Relaxed structures: Fm-3m ThP(100) on F-43m GaSb(100)

2 cells of ThP(100) on 2 of GaSb(100), with [010] along [001]; the film is strained by +4.4% and +4.4% in the plane and −1.1% along its normal. The learned potential PET-MAD placed the film on the substrate, for up to three pairs of terminations. DFT then relaxed up to 6 Å on each side of the interface, with the rest of the substrate held and the rest of the film rigid, and the same atoms of each slab alone.

The interface (16 Ga, 8 P, 16 Sb and 8 Th atoms), relaxed in r2SCAN+rVV10:
48
Lattice="4.3202 4.3202 0 -4.3202 4.3202 0 0 0 48" pbc="T T F"
Ga -4.312 4.32 7.439
Sb -1.821 4.32 7.555
Sb 1.836 4.323 7.559
Ga -2.161 2.16 9.164
Ga 2.159 2.159 9.162
Sb 0 2.151 10.736
Sb -0.001 6.491 10.735
Ga 0 0 12.255
Ga 0 4.32 12.255
Sb -2.16 4.32 13.782
Sb 2.16 4.32 13.782
Ga -2.16 2.16 15.309
Ga 2.16 2.16 15.309
Sb 0 2.16 16.837
Sb 0 6.48 16.837
Ga 0 0 18.364
Ga 0 4.32 18.364
Sb -2.16 4.32 19.892
Sb 2.16 4.32 19.892
Ga -2.16 2.16 21.419
Ga 2.16 2.16 21.419
Sb 0 2.16 22.947
Sb 0 6.48 22.947
Ga 0 0 24.474
Ga 0 4.32 24.474
Sb 2.161 4.352 25.946
Sb -2.159 4.329 26.052
Ga 2.162 2.293 27.541
Ga 2.163 6.404 27.573
Sb 0.002 2.211 29.144
Sb 0.004 6.533 29.144
Ga -2.154 4.469 29.389
Th 0.01 0.017 31.653
Th 0.004 4.336 31.653
P 2.166 2.222 31.904
P 2.166 6.434 31.914
P 0.008 0.01 34.612
P 0.007 4.33 34.612
Th -2.153 2.173 34.723
Th -2.153 6.486 34.723
Th 0.009 0.009 37.58
P -2.152 2.167 37.589
Th 0.009 4.329 37.58
P -2.153 6.487 37.589
Th -2.147 2.162 40.315
Th -2.147 6.483 40.315
P -4.303 4.321 40.535
P 0.018 4.321 40.535

The strained slab of Fm-3m ThP(100) alone (8 P and 8 Th atoms), relaxed in r2SCAN+rVV10:
16
Lattice="4.3202 4.3202 0 -4.3202 4.3202 0 0 0 22.4" pbc="T T F"
P -2.143 2.178 6.817
P 2.177 2.179 6.818
Th 0.015 0.019 7.025
Th 0.016 4.339 7.025
P 0.013 0.02 9.758
Th -2.147 2.179 9.789
Th 2.173 2.179 9.789
P 0.012 4.34 9.758
Th 0.011 0.02 12.64
P -2.15 2.178 12.649
P 2.17 2.178 12.649
Th 0.011 4.34 12.64
Th -2.145 2.173 15.375
Th -2.145 6.494 15.375
P -4.301 4.332 15.595
P 0.02 4.332 15.595

The interface (16 Ga, 8 P, 16 Sb and 8 Th atoms), relaxed in r2SCAN+rVV10:
48
Lattice="4.3202 4.3202 0 -4.3202 4.3202 0 0 0 48" pbc="T T F"
Sb 2.071 4.321 6.683
Ga 2.164 2.728 8.668
Ga 2.168 5.904 8.671
Sb 0.003 2.159 10.092
Sb 0.004 6.491 10.088
Ga -4.298 4.324 11.643
Ga -0.023 4.326 11.633
Sb -2.16 4.32 13.172
Sb 2.16 4.32 13.172
Ga -2.16 2.16 14.7
Ga 2.16 2.16 14.7
Sb 0 2.16 16.227
Sb 0 6.48 16.227
Ga 0 0 17.755
Ga 0 4.32 17.755
Sb -2.16 4.32 19.282
Sb 2.16 4.32 19.282
Ga -2.16 2.16 20.809
Ga 2.16 2.16 20.809
Sb 0 2.16 22.337
Sb 0 6.48 22.337
Ga 0 0 23.864
Ga 0 4.32 23.864
Sb -2.16 4.32 25.392
Sb 2.16 4.32 25.392
Ga -2.112 6.449 26.882
Ga -2.17 2.194 26.973
Sb 0.081 1.982 28.414
Sb -0.06 6.583 28.566
Ga 0.527 4.199 29.714
Ga 3.141 4.365 30.244
Sb -2.209 3.883 30.493
Th 0.871 5.787 32.406
Th 0.793 1.543 32.57
P 3.006 3.51 32.674
P -1.306 3.639 32.829
P 0.826 1.479 35.44
P 0.844 5.783 35.381
Th 3.011 3.64 35.516
Th -1.354 3.646 35.58
Th 0.857 1.44 38.379
P -1.304 3.597 38.387
P 3.016 3.597 38.387
Th 0.857 5.76 38.379
Th -1.299 3.593 41.113
Th 3.021 3.593 41.113
P 0.866 1.432 41.334
P 0.866 5.752 41.334
